Relaxed surfaces of NiZnSb2Li2 (F-43m)

Miller indices refer to the conventional cell with roughly a = 12.1 Å. A slab's termination, or an adsorbate's site, needn't be the most stable one. Unless it was free, the lattice is the bulk crystal's, which may come from another functional.

A (110) slab (16 Li, 8 Ni, 16 Sb and 8 Zn atoms), relaxed in RPBE with the first 24 atoms held:
48
Lattice="8.728 0 0 0 12.3433 0 0 0 20.9357" pbc="T T F"
Sb 4.364 0 9.432
Sb 0 0.155 9.432
Ni 2.192 1.536 9.432
Ni 6.536 1.536 9.432
Li 4.364 2.982 9.432
Li 0 3.086 9.432
Sb 0 6.016 9.432
Sb 4.364 6.172 9.432
Zn 2.166 7.726 9.432
Zn 6.562 7.726 9.432
Li 0 9.257 9.432
Li 4.364 9.361 9.432
Li 2.255 0 11.541
Li 6.473 0 11.541
Sb 2.072 3.086 11.504
Sb 6.656 3.086 11.504
Ni 0 4.636 11.624
Zn 4.364 4.617 11.63
Zn 0 10.789 11.597
Ni 4.364 10.808 11.604
Li 2.109 6.172 11.687
Li 6.619 6.172 11.687
Sb 2.292 9.257 11.723
Sb 6.436 9.257 11.723
Sb 2.332 9.26 7.076
Sb 6.396 9.26 7.076
Li 2.096 6.19 7.246
Li 6.632 6.19 7.246
Zn 4.364 4.428 7.258
Zn 0 10.541 7.261
Sb 2.07 3.077 7.392
Sb 6.658 3.077 7.392
Ni 0 4.438 7.428
Ni 4.364 10.672 7.492
Li 2.197 12.205 7.463
Li 6.531 12.205 7.463
Li 4.364 1.619 11.865
Li 0 2.857 13.504
Sb 0 6.343 13.552
Ni 2.172 7.58 13.614
Ni 6.556 7.58 13.614
Zn 2.233 1.279 13.726
Zn 6.495 1.279 13.726
Sb 4.364 6.419 13.762
Li 4.364 9.269 13.823
Li 0 9.292 13.878
Sb 4.364 12.065 13.898
Sb 0 12.238 14.096

A (110) slab (16 Li, 8 Ni, 16 Sb and 8 Zn atoms), relaxed in RPBE with the first 24 atoms held:
48
Lattice="8.728 0 0 0 12.3433 0 0 0 20.9357" pbc="T T F"
Sb 2.332 9.26 5.826
Sb 6.396 9.26 5.826
Zn 4.364 4.428 6.008
Li 2.096 6.19 5.996
Li 6.632 6.19 5.996
Zn 0 10.541 6.011
Sb 2.07 3.077 6.142
Sb 6.658 3.077 6.142
Ni 0 4.438 6.178
Ni 4.364 10.672 6.242
Li 2.197 12.205 6.213
Li 6.531 12.205 6.213
Sb 4.364 0 8.182
Sb 0 0.155 8.182
Ni 2.192 1.536 8.182
Ni 6.536 1.536 8.182
Li 4.364 2.982 8.182
Li 0 3.086 8.182
Sb 0 6.016 8.182
Sb 4.364 6.172 8.182
Zn 2.166 7.726 8.182
Zn 6.562 7.726 8.182
Li 0 9.257 8.182
Li 4.364 9.361 8.182
Li 2.177 12.093 10.016
Li 6.551 12.093 10.016
Sb 2.036 3.047 10.275
Sb 6.692 3.047 10.275
Li 2.192 6.027 10.284
Li 6.536 6.027 10.284
Ni 0 4.625 10.394
Ni 4.364 10.858 10.434
Sb 2.299 9.234 10.503
Sb 6.429 9.234 10.503
Li 4.364 1.488 10.586
Zn 4.364 4.463 10.602
Zn 0 10.83 10.576
Sb 0 6.327 12.235
Zn 2.203 1.148 12.327
Zn 6.526 1.148 12.327
Li 0 2.815 12.305
Ni 2.183 7.501 12.305
Ni 6.545 7.501 12.305
Sb 4.364 6.366 12.564
Li 4.364 9.219 12.589
Li 0 9.209 12.739
Sb 4.364 12.033 12.718
Sb 0 12.188 12.987

A (110) slab with H added as an adsorbate (1 H, 16 Li, 8 Ni, 16 Sb and 8 Zn atoms), relaxed in RPBE with the first 24 atoms held:
49
Lattice="8.728 0 0 0 12.3433 0 0 0 20.9357" pbc="T T F"
Sb 0 12.238 5.59
Li 0 9.292 5.808
Sb 4.364 12.065 5.788
Sb 4.364 6.419 5.924
Li 4.364 9.269 5.863
Zn 2.233 1.279 5.96
Zn 6.495 1.279 5.96
Sb 0 6.343 6.133
Ni 2.172 7.58 6.072
Ni 6.556 7.58 6.072
Li 0 2.857 6.182
Li 4.364 1.619 7.821
Li 2.109 6.172 7.999
Li 6.619 6.172 7.999
Sb 2.292 9.257 7.962
Sb 6.436 9.257 7.962
Li 2.255 0 8.145
Li 6.473 0 8.145
Ni 0 4.636 8.062
Zn 4.364 4.617 8.056
Zn 0 10.789 8.088
Ni 4.364 10.808 8.082
Sb 2.072 3.086 8.182
Sb 6.656 3.086 8.182
Li 0 9.077 10.047
Li 4.364 9.239 10.113
Li 4.364 3.01 10.23
Li 0 3.062 10.166
Sb 0 5.973 10.242
Sb 0 0.156 10.295
Ni 2.225 1.538 10.256
Ni 6.503 1.538 10.256
Sb 4.364 12.287 10.263
Sb 4.364 6.135 10.379
Zn 2.181 7.719 10.383
Zn 6.547 7.719 10.383
Ni 4.364 10.592 12.132
Sb 2 3.104 12.219
Sb 6.728 3.104 12.219
Li 2.217 12.195 12.237
Li 6.511 12.195 12.237
Zn 0 10.505 12.271
Ni 0 4.58 12.391
Zn 4.364 4.364 12.461
Sb 2.314 9.281 12.654
Sb 6.414 9.281 12.654
Li 1.704 6.401 12.868
Li 7.024 6.401 12.868
H 0 5.747 13.469

A (110) slab with H added as an adsorbate (1 H, 16 Li, 8 Ni, 16 Sb and 8 Zn atoms), relaxed in RPBE with the first 24 atoms held:
49
Lattice="8.728 0 0 0 12.3433 0 0 0 20.9357" pbc="T T F"
Sb 0 12.238 5.59
Li 0 9.292 5.808
Sb 4.364 12.065 5.788
Sb 4.364 6.419 5.924
Li 4.364 9.269 5.863
Zn 2.233 1.279 5.96
Zn 6.495 1.279 5.96
Sb 0 6.343 6.133
Ni 2.172 7.58 6.072
Ni 6.556 7.58 6.072
Li 0 2.857 6.182
Li 4.364 1.619 7.821
Li 2.109 6.172 7.999
Li 6.619 6.172 7.999
Sb 2.292 9.257 7.962
Sb 6.436 9.257 7.962
Li 2.255 0 8.145
Li 6.473 0 8.145
Ni 0 4.636 8.062
Zn 4.364 4.617 8.056
Zn 0 10.789 8.088
Ni 4.364 10.808 8.082
Sb 2.072 3.086 8.182
Sb 6.656 3.086 8.182
Li 0 9.042 9.989
Li 0 2.996 10.142
Li 4.364 9.233 10.115
Sb 0 0.114 10.277
Ni 2.231 1.528 10.253
Ni 6.497 1.528 10.253
Sb 0 5.995 10.26
Sb 4.364 6.096 10.32
Sb 4.364 12.297 10.268
Li 4.364 3.065 10.377
Zn 2.186 7.707 10.385
Zn 6.542 7.707 10.385
Ni 4.364 10.596 12.127
Sb 2.087 3.096 12.223
Sb 6.641 3.096 12.223
Ni 0 4.423 12.226
Zn 0 10.454 12.221
Li 2.202 12.183 12.231
Li 6.526 12.183 12.231
Zn 4.364 4.419 12.718
Sb 2.323 9.262 12.651
Sb 6.405 9.262 12.651
Li 2.495 6.299 12.801
Li 6.233 6.299 12.801
H 4.364 5.739 13.698

A (110) slab (16 Li, 8 Ni, 16 Sb and 8 Zn atoms), relaxed in RPBE with the first 24 atoms held:
48
Lattice="8.728 0 0 0 12.3433 0 0 0 20.9357" pbc="T T F"
Sb 0 12.238 5.59
Li 0 9.292 5.808
Sb 4.364 12.065 5.788
Sb 4.364 6.419 5.924
Li 4.364 9.269 5.863
Zn 2.233 1.279 5.96
Zn 6.495 1.279 5.96
Sb 0 6.343 6.133
Ni 2.172 7.58 6.072
Ni 6.556 7.58 6.072
Li 0 2.857 6.182
Li 4.364 1.619 7.821
Li 2.109 6.172 7.999
Li 6.619 6.172 7.999
Sb 2.292 9.257 7.962
Sb 6.436 9.257 7.962
Li 2.255 0 8.145
Li 6.473 0 8.145
Ni 0 4.636 8.062
Zn 4.364 4.617 8.056
Zn 0 10.789 8.088
Ni 4.364 10.808 8.082
Sb 2.072 3.086 8.182
Sb 6.656 3.086 8.182
Li 0 2.991 10.116
Li 0 9.126 10.062
Li 4.364 9.258 10.112
Li 4.364 3.011 10.243
Sb 0 0.115 10.304
Ni 2.23 1.519 10.267
Ni 6.498 1.519 10.267
Sb 0 6.008 10.253
Zn 2.181 7.771 10.345
Zn 6.547 7.771 10.345
Sb 4.364 12.267 10.27
Sb 4.364 6.135 10.41
Ni 0 4.385 12.2
Ni 4.364 10.572 12.151
Li 2.214 12.165 12.242
Li 6.514 12.165 12.242
Sb 2.063 3.05 12.279
Sb 6.665 3.05 12.279
Zn 0 10.474 12.316
Zn 4.364 4.36 12.535
Li 2.086 6.143 12.465
Li 6.642 6.143 12.465
Sb 2.319 9.235 12.667
Sb 6.409 9.235 12.667

A (331) slab (24 Li, 12 Ni, 24 Sb and 12 Zn atoms), relaxed in RPBE with the first 28 atoms held:
72
Lattice="8.728 0 0 4.364 19.0223 0 0 0 22.1978" pbc="T T F"
Sb 2.072 3.529 9.394
Sb 6.656 3.529 9.394
Li 8.728 10.012 9.995
Li 4.364 10.112 9.972
Li 2.255 0.517 10.067
Li 6.473 0.517 10.067
Zn 2.166 8.521 10.347
Zn 6.562 8.521 10.347
Zn 4.364 18.014 10.368
Ni 8.728 18.03 10.358
Sb 6.656 16.494 10.597
Sb 10.8 16.494 10.597
Sb 8.728 6.857 10.739
Sb 4.364 7.008 10.703
Li 6.473 13.499 11.34
Li 10.983 13.499 11.34
Li 4.364 3.904 11.435
Li 8.728 4.005 11.411
Ni 2.192 2.496 11.767
Ni 6.536 2.496 11.767
Ni 4.364 12.019 11.754
Zn 8.728 11.999 11.752
Sb 4.364 1.001 12.119
Sb 8.728 1.152 12.084
Sb 6.436 10.537 12.226
Sb 11.02 10.537 12.226
Li 4.364 17.02 12.827
Li 8.728 17.121 12.803
Zn 8.728 10.512 7.432
Zn 2.243 1.196 7.587
Zn 6.485 1.196 7.587
Li 6.564 12.193 7.626
Li 10.892 12.193 7.626
Sb 4.364 18.786 7.602
Sb 2.375 9.347 7.669
Sb 6.353 9.347 7.669
Li 8.728 2.608 7.75
Ni 4.364 10.883 7.762
Sb 8.728 18.672 7.843
Li 2.071 6.533 8.539
Li 6.657 6.533 8.539
Li 4.364 15.953 8.571
Li 8.728 15.966 8.58
Zn 4.364 4.926 8.975
Sb 8.728 13.141 9.075
Ni 6.54 14.418 9.133
Ni 10.916 14.418 9.133
Ni 8.728 4.892 9.163
Li 4.364 1.998 9.346
Sb 4.364 13.01 9.259
Li 2.259 7.274 12.777
Li 6.469 7.274 12.777
Ni 8.728 5.939 13.177
Sb 4.364 13.915 13.418
Sb 2.011 4.394 13.452
Sb 6.717 4.394 13.452
Zn 6.585 15.468 13.461
Zn 10.871 15.468 13.461
Zn 4.364 5.75 13.662
Sb 8.728 13.881 13.726
Li 2.219 1.497 14.117
Li 6.509 1.497 14.117
Li 4.364 11.054 14.264
Ni 2.18 9.25 14.358
Ni 6.548 9.25 14.358
Li 8.728 11.057 14.357
Ni 8.728 18.931 14.393
Sb 8.728 8.097 14.498
Zn 4.364 18.882 14.579
Sb 4.364 8.222 14.904
Sb 6.674 17.72 15.054
Sb 10.782 17.72 15.054

A (331) slab (24 Li, 12 Ni, 24 Sb and 12 Zn atoms), relaxed in RPBE with the first 40 atoms held:
72
Lattice="8.728 0 0 4.364 19.0223 0 0 0 22.1978" pbc="T T F"
Zn 8.728 10.512 6.182
Zn 2.243 1.196 6.337
Zn 6.485 1.196 6.337
Sb 2.375 9.347 6.419
Sb 6.353 9.347 6.419
Li 6.564 12.193 6.376
Li 10.892 12.193 6.376
Sb 4.364 18.786 6.352
Li 8.728 2.608 6.5
Ni 4.364 10.883 6.512
Sb 8.728 18.672 6.593
Li 2.071 6.533 7.289
Li 6.657 6.533 7.289
Li 4.364 15.953 7.321
Li 8.728 15.966 7.33
Zn 4.364 4.926 7.725
Sb 8.728 13.141 7.825
Ni 8.728 4.892 7.913
Ni 6.54 14.418 7.883
Ni 10.916 14.418 7.883
Sb 4.364 13.01 8.009
Li 4.364 1.998 8.096
Sb 2.072 3.529 8.144
Sb 6.656 3.529 8.144
Li 8.728 10.012 8.745
Li 4.364 10.112 8.722
Li 2.255 0.517 8.817
Li 6.473 0.517 8.817
Zn 2.166 8.521 9.097
Zn 6.562 8.521 9.097
Zn 4.364 18.014 9.118
Ni 8.728 18.03 9.108
Sb 6.656 16.494 9.347
Sb 10.8 16.494 9.347
Sb 8.728 6.857 9.489
Sb 4.364 7.008 9.453
Li 6.473 13.499 10.09
Li 10.983 13.499 10.09
Li 4.364 3.904 10.185
Li 8.728 4.005 10.161
Ni 2.232 2.474 10.479
Ni 6.496 2.474 10.479
Ni 4.364 12.034 10.486
Zn 8.728 12.099 10.481
Sb 8.728 1.166 10.829
Sb 4.365 0.941 10.891
Sb 6.444 10.556 10.926
Sb 11.014 10.555 10.925
Li 4.374 16.533 11.346
Li 2.262 7.217 11.512
Li 6.466 7.218 11.512
Li 8.723 16.818 11.492
Ni 8.728 5.902 11.922
Sb 2.01 4.345 12.205
Sb 6.718 4.346 12.204
Sb 4.364 13.78 12.314
Zn 10.894 15.343 12.337
Zn 4.363 5.703 12.418
Zn 6.566 15.331 12.359
Sb 8.735 13.811 12.546
Li 2.201 1.421 12.852
Li 6.525 1.423 12.852
Ni 2.182 9.228 13.042
Ni 6.546 9.229 13.042
Li 4.363 11.007 12.999
Li 8.729 11.003 13.043
Zn 4.364 18.669 13.086
Ni 8.727 18.796 13.095
Sb 8.728 8.077 13.207
Sb 4.364 8.194 13.607
Sb 6.665 17.633 13.784
Sb 10.79 17.634 13.78

A (331) slab with H added as an adsorbate (1 H, 24 Li, 12 Ni, 24 Sb and 12 Zn atoms), relaxed in RPBE with the first 40 atoms held:
73
Lattice="8.728 0 0 4.364 19.0223 0 0 0 22.1978" pbc="T T F"
Sb 6.674 17.72 5.893
Sb 10.782 17.72 5.893
Sb 4.364 8.222 6.043
Sb 8.728 8.097 6.45
Zn 4.364 18.882 6.369
Ni 2.18 9.25 6.59
Ni 6.548 9.25 6.59
Li 8.728 11.057 6.591
Ni 8.728 18.931 6.555
Li 4.364 11.054 6.683
Li 2.219 1.497 6.831
Li 6.509 1.497 6.831
Sb 8.728 13.881 7.221
Zn 4.364 5.75 7.286
Sb 2.011 4.394 7.496
Sb 6.717 4.394 7.496
Sb 4.364 13.915 7.53
Zn 6.585 15.468 7.487
Zn 10.871 15.468 7.487
Ni 8.728 5.939 7.771
Li 4.364 17.02 8.121
Li 8.728 17.121 8.144
Li 2.259 7.274 8.17
Li 6.469 7.274 8.17
Sb 6.436 10.537 8.722
Sb 11.02 10.537 8.722
Sb 4.364 1.001 8.829
Sb 8.728 1.152 8.864
Ni 2.192 2.496 9.181
Ni 6.536 2.496 9.181
Ni 4.364 12.019 9.194
Zn 8.728 11.999 9.196
Li 4.364 3.904 9.513
Li 8.728 4.005 9.536
Li 6.473 13.499 9.608
Li 10.983 13.499 9.608
Sb 8.728 6.857 10.209
Sb 4.364 7.008 10.244
Sb 6.656 16.494 10.351
Sb 10.8 16.494 10.351
Li 2.17 0.352 10.611
Li 6.559 0.352 10.611
Zn 2.17 8.496 10.728
Zn 6.557 8.495 10.728
Ni 8.728 18.051 10.668
Li 4.365 10 10.81
Li 8.727 9.97 10.816
Zn 4.364 18.01 10.802
Li 4.364 1.952 11.509
Sb 2.046 3.567 11.557
Sb 6.682 3.568 11.557
Sb 4.364 13.02 11.648
Ni 6.544 14.426 11.814
Ni 10.913 14.426 11.814
Zn 4.364 4.957 11.939
Sb 8.728 13.143 11.92
Ni 8.728 4.996 12.003
Li 8.728 15.979 12.394
Li 4.364 15.915 12.472
Li 1.672 6.635 12.887
Li 7.059 6.636 12.889
Ni 4.364 10.879 13.054
Sb 8.728 18.711 13.138
Zn 2.214 1.23 13.152
Zn 6.513 1.23 13.152
Sb 2.362 9.407 13.326
Sb 6.366 9.407 13.326
Li 8.728 2.826 13.444
H 8.729 5.736 13.402
Zn 8.728 10.618 13.404
Li 6.518 12.25 13.378
Li 10.938 12.25 13.377
Sb 4.364 18.838 13.459

A (331) slab with H added as an adsorbate (1 H, 24 Li, 12 Ni, 24 Sb and 12 Zn atoms), relaxed in RPBE with the first 40 atoms held:
73
Lattice="8.728 0 0 4.364 19.0223 0 0 0 22.1978" pbc="T T F"
Sb 6.674 17.72 5.893
Sb 10.782 17.72 5.893
Sb 4.364 8.222 6.043
Sb 8.728 8.097 6.45
Zn 4.364 18.882 6.369
Ni 2.18 9.25 6.59
Ni 6.548 9.25 6.59
Li 8.728 11.057 6.591
Ni 8.728 18.931 6.555
Li 4.364 11.054 6.683
Li 2.219 1.497 6.831
Li 6.509 1.497 6.831
Sb 8.728 13.881 7.221
Zn 4.364 5.75 7.286
Sb 2.011 4.394 7.496
Sb 6.717 4.394 7.496
Sb 4.364 13.915 7.53
Zn 6.585 15.468 7.487
Zn 10.871 15.468 7.487
Ni 8.728 5.939 7.771
Li 4.364 17.02 8.121
Li 8.728 17.121 8.144
Li 2.259 7.274 8.17
Li 6.469 7.274 8.17
Sb 6.436 10.537 8.722
Sb 11.02 10.537 8.722
Sb 4.364 1.001 8.829
Sb 8.728 1.152 8.864
Ni 2.192 2.496 9.181
Ni 6.536 2.496 9.181
Ni 4.364 12.019 9.194
Zn 8.728 11.999 9.196
Li 4.364 3.904 9.513
Li 8.728 4.005 9.536
Li 6.473 13.499 9.608
Li 10.983 13.499 9.608
Sb 8.728 6.857 10.209
Sb 4.364 7.008 10.244
Sb 6.656 16.494 10.351
Sb 10.8 16.494 10.351
Li 2.16 0.346 10.618
Li 6.568 0.346 10.618
Zn 2.177 8.555 10.649
Zn 6.552 8.556 10.65
Ni 8.728 18.052 10.666
Li 8.729 9.981 10.804
Zn 4.364 17.992 10.783
Li 4.364 10.057 10.92
Li 4.364 1.887 11.512
Sb 2.101 3.535 11.634
Sb 6.626 3.535 11.634
Sb 4.364 13.04 11.601
Ni 8.728 4.879 11.792
Ni 6.55 14.411 11.815
Ni 10.906 14.411 11.816
Zn 4.364 4.95 12.002
Sb 8.728 13.118 11.952
Li 2.055 6.549 12.445
Li 6.673 6.549 12.445
Li 8.728 15.954 12.377
Li 4.364 15.911 12.477
Zn 2.234 1.166 13.208
Zn 6.494 1.166 13.208
Sb 8.728 18.648 13.156
Li 8.728 2.624 13.279
Sb 2.404 9.391 13.251
Sb 6.325 9.391 13.252
Ni 4.364 11.016 13.274
Zn 8.728 10.571 13.371
Sb 4.364 18.774 13.448
Li 6.422 12.332 13.585
Li 11.034 12.333 13.586
H 4.374 12.197 14.263

A (331) slab (24 Li, 12 Ni, 24 Sb and 12 Zn atoms), relaxed in RPBE with the first 40 atoms held:
72
Lattice="8.728 0 0 4.364 19.0223 0 0 0 22.1978" pbc="T T F"
Sb 6.674 17.72 5.893
Sb 10.782 17.72 5.893
Sb 4.364 8.222 6.043
Sb 8.728 8.097 6.45
Zn 4.364 18.882 6.369
Ni 2.18 9.25 6.59
Ni 6.548 9.25 6.59
Li 8.728 11.057 6.591
Ni 8.728 18.931 6.555
Li 4.364 11.054 6.683
Li 2.219 1.497 6.831
Li 6.509 1.497 6.831
Sb 8.728 13.881 7.221
Zn 4.364 5.75 7.286
Sb 2.011 4.394 7.496
Sb 6.717 4.394 7.496
Sb 4.364 13.915 7.53
Zn 6.585 15.468 7.487
Zn 10.871 15.468 7.487
Ni 8.728 5.939 7.771
Li 4.364 17.02 8.121
Li 8.728 17.121 8.144
Li 2.259 7.274 8.17
Li 6.469 7.274 8.17
Sb 6.436 10.537 8.722
Sb 11.02 10.537 8.722
Sb 4.364 1.001 8.829
Sb 8.728 1.152 8.864
Ni 2.192 2.496 9.181
Ni 6.536 2.496 9.181
Ni 4.364 12.019 9.194
Zn 8.728 11.999 9.196
Li 4.364 3.904 9.513
Li 8.728 4.005 9.536
Li 6.473 13.499 9.608
Li 10.983 13.499 9.608
Sb 8.728 6.857 10.209
Sb 4.364 7.008 10.244
Sb 6.656 16.494 10.351
Sb 10.8 16.494 10.351
Li 2.16 0.348 10.618
Li 6.568 0.348 10.618
Zn 2.163 8.56 10.675
Zn 6.564 8.559 10.676
Ni 8.728 18.049 10.668
Li 4.365 10.019 10.806
Zn 4.364 17.996 10.785
Li 8.727 10.021 10.866
Li 4.364 1.882 11.514
Sb 2.1 3.529 11.635
Sb 6.628 3.529 11.635
Sb 4.364 12.999 11.655
Ni 8.728 4.878 11.792
Ni 6.545 14.412 11.812
Ni 10.911 14.412 11.812
Sb 8.728 13.117 11.921
Zn 4.364 4.943 11.998
Li 2.069 6.526 12.423
Li 6.662 6.527 12.424
Li 8.728 15.945 12.377
Li 4.364 15.897 12.464
Ni 4.364 10.842 13.058
Zn 2.236 1.163 13.213
Zn 6.491 1.163 13.212
Sb 8.728 18.64 13.159
Li 8.728 2.627 13.287
Sb 2.366 9.348 13.313
Sb 6.363 9.348 13.313
Zn 8.728 10.56 13.448
Li 6.523 12.207 13.358
Li 10.933 12.207 13.357
Sb 4.364 18.773 13.45

A (111) slab (16 Li, 8 Ni, 16 Sb and 8 Zn atoms), relaxed in RPBE with the first 24 atoms held:
48
Lattice="8.728 0 0 -4.364 7.5587 0 0 0 26.8408" pbc="T T F"
Li 0 2.604 10.643
Li -2.109 6.257 10.643
Li 2.109 6.257 10.643
Li 4.364 2.52 10.703
Zn 2.198 1.269 11.587
Zn 6.53 1.269 11.587
Ni 0 5.039 11.582
Zn 4.364 5.02 11.587
Sb 0 0 12.485
Sb -2.072 3.843 12.574
Sb 2.072 3.843 12.574
Sb 0 7.432 12.574
Li 2.255 1.302 14.326
Li 6.473 1.302 14.326
Li 0 5.039 14.266
Li 4.364 4.955 14.326
Zn 0 0 15.177
Ni 4.364 0.012 15.161
Ni 2.192 3.773 15.161
Ni 6.536 3.773 15.161
Sb 4.364 2.52 16.048
Sb 0 2.646 15.958
Sb -2.072 6.236 15.958
Sb 2.072 6.236 15.958
Li 0 0 7.281
Li -2.078 3.839 7.443
Li 2.078 3.839 7.443
Li 0 7.439 7.443
Zn 4.364 2.52 8.033
Ni 0 2.537 8.245
Ni -2.167 6.29 8.245
Ni 2.167 6.29 8.245
Sb 2.106 1.216 8.669
Sb 6.622 1.216 8.669
Sb 4.364 5.127 8.669
Sb 0 5.039 8.901
Li -2.142 3.803 17.774
Li 2.142 3.803 17.774
Li 0 7.512 17.774
Li 0 0 17.896
Ni 4.364 2.52 18.647
Zn 0 2.556 18.964
Zn -2.15 6.281 18.964
Zn 2.15 6.281 18.964
Sb 2.32 1.339 19.435
Sb 6.408 1.339 19.435
Sb 4.364 4.88 19.435
Sb 0 5.039 19.821

A (111) slab with H added as an adsorbate (1 H, 16 Li, 8 Ni, 16 Sb and 8 Zn atoms), relaxed in RPBE with the first 36 atoms held:
49
Lattice="8.728 0 0 -4.364 7.5587 0 0 0 26.8408" pbc="T T F"
Sb 0 5.039 5.77
Sb 2.32 1.339 6.156
Sb 6.408 1.339 6.156
Sb 4.364 4.88 6.156
Zn 0 2.556 6.627
Zn -2.15 6.281 6.627
Zn 2.15 6.281 6.627
Ni 4.364 2.52 6.944
Li 0 0 7.695
Li -2.142 3.803 7.817
Li 2.142 3.803 7.817
Li 0 7.512 7.817
Sb 4.364 2.52 9.543
Sb 0 2.646 9.632
Sb -2.072 6.236 9.632
Sb 2.072 6.236 9.632
Zn 0 0 10.414
Ni 4.364 0.012 10.429
Ni 2.192 3.773 10.429
Ni 6.536 3.773 10.429
Li 2.255 1.302 11.265
Li 6.473 1.302 11.265
Li 0 5.039 11.324
Li 4.364 4.955 11.265
Sb -2.072 3.843 13.016
Sb 2.072 3.843 13.016
Sb 0 7.432 13.016
Sb 0 0 13.106
Zn 2.198 1.269 14.003
Zn 6.53 1.269 14.003
Ni 0 5.039 14.009
Zn 4.364 5.02 14.003
Li 4.364 2.52 14.888
Li 0 2.604 14.947
Li -2.109 6.257 14.947
Li 2.109 6.257 14.947
Sb -0.09 4.987 16.638
Sb 6.568 1.166 16.897
Sb 4.293 5.105 16.897
Sb 2.051 1.184 16.979
Ni -0.061 2.514 17.324
Ni -2.217 6.249 17.324
Zn 4.29 2.477 17.536
Ni 2.09 6.246 17.526
Li -2.161 3.791 18.066
Li 1.954 3.915 18.319
Li 0.004 7.294 18.319
Li 4.288 7.515 18.325
H 1.471 5.888 18.891

A (111) slab with H added as an adsorbate (1 H, 16 Li, 8 Ni, 16 Sb and 8 Zn atoms), relaxed in RPBE with the first 36 atoms held:
49
Lattice="8.728 0 0 -4.364 7.5587 0 0 0 26.8408" pbc="T T F"
Li 0 0 6.031
Li -2.078 3.839 6.193
Li 2.078 3.839 6.193
Li 0 7.439 6.193
Zn 4.364 2.52 6.783
Ni 0 2.537 6.995
Ni -2.167 6.29 6.995
Ni 2.167 6.29 6.995
Sb 2.106 1.216 7.419
Sb 6.622 1.216 7.419
Sb 4.364 5.127 7.419
Sb 0 5.039 7.651
Li 0 2.604 9.393
Li -2.109 6.257 9.393
Li 2.109 6.257 9.393
Li 4.364 2.52 9.453
Zn 2.198 1.269 10.337
Zn 6.53 1.269 10.337
Ni 0 5.039 10.332
Zn 4.364 5.02 10.337
Sb 0 0 11.235
Sb -2.072 3.843 11.324
Sb 2.072 3.843 11.324
Sb 0 7.432 11.324
Li 0 5.039 13.016
Li 2.255 1.302 13.076
Li 6.473 1.302 13.076
Li 4.364 4.955 13.076
Zn 0 0 13.927
Ni 4.364 0.012 13.911
Ni 2.192 3.773 13.911
Ni 6.536 3.773 13.911
Sb 0 2.646 14.708
Sb -2.072 6.236 14.708
Sb 2.072 6.236 14.708
Sb 4.364 2.52 14.798
Li 4.363 0.041 16.531
Li 2.218 3.759 16.53
Li 6.51 3.76 16.531
Li 0 0 16.585
Ni 4.364 2.52 17.428
Zn 0 2.467 17.648
Zn -2.228 6.325 17.648
Zn 2.227 6.325 17.648
Sb 2.329 1.345 18.293
Sb 6.397 1.346 18.291
Sb 4.364 4.869 18.293
Sb 0.002 5.038 18.336
H 0.003 5.037 20.051
